Relaxed surfaces of ZrCo2Si2 (I4/mmm)

Miller indices refer to the conventional cell with roughly a = 3.7 Å, c = 9.6 Å. A slab's termination, or an adsorbate's site, needn't be the most stable one. Unless it was free, the lattice is the bulk crystal's, which may come from another functional.

A (103) slab (8 Co, 8 Si and 4 Zr atoms), relaxed in RPBE:
20
Lattice="3.766 0 0 -1.883 7.4561 0 0 0 23.603" pbc="T T F"
Co 1.883 1.576 7.717
Si 0 6.741 7.728
Si 0 2.546 8.27
Zr 1.883 4.75 8.33
Co 0 0.156 8.706
Co 0 6.208 9.994
Si 0 3.942 10.247
Zr 1.883 1.744 10.529
Si 1.883 7.012 10.894
Co 1.883 4.756 11.183
Co 0 3.346 12.42
Si 0 1.09 12.709
Zr 0 6.358 13.074
Si 1.883 4.16 13.356
Co 1.883 1.893 13.609
Co 0 0.49 14.897
Zr 0 3.352 15.273
Si 1.883 5.556 15.333
Si 1.883 1.361 15.875
Co 0 6.526 15.885

A (103) slab with N added as an adsorbate (16 Co, 1 N, 16 Si and 8 Zr atoms), relaxed in RPBE with the first 20 atoms held:
41
Lattice="7.532 0 0 -1.883 7.4561 0 0 0 23.603" pbc="T T F"
Co 1.883 1.576 6.467
Co 5.649 1.576 6.467
Si 0 6.741 6.478
Si 3.766 6.741 6.478
Si 0 2.546 7.02
Si 3.766 2.546 7.02
Zr 1.883 4.75 7.08
Zr 5.649 4.75 7.08
Co 0 0.156 7.456
Co 3.766 0.156 7.456
Co 0 6.208 8.744
Co 3.766 6.208 8.744
Si 0 3.942 8.997
Si 3.766 3.942 8.997
Zr 1.883 1.744 9.279
Zr 5.649 1.744 9.279
Si 1.883 7.012 9.644
Si 5.649 7.012 9.644
Co 1.883 4.756 9.933
Co 5.649 4.756 9.933
Co 0.003 3.35 11.178
Co 3.762 3.354 11.184
Si 0.016 1.098 11.443
Si 3.751 1.096 11.452
Zr 0.012 6.335 11.772
Zr 3.756 6.361 11.802
Si 1.879 4.15 12.133
Si 5.651 4.151 12.101
Co 5.649 1.879 12.33
Co 1.884 1.91 12.375
Co 0.032 0.538 13.619
Co 3.738 0.478 13.623
Si 5.673 5.715 13.932
Si 1.854 5.584 14.063
Zr -0.182 3.396 14.207
Zr 3.947 3.413 14.217
Si 5.644 1.219 14.592
Si 1.894 1.424 14.631
Co 3.765 6.456 14.649
Co -0.002 6.578 14.68
N 5.641 2.828 15.33
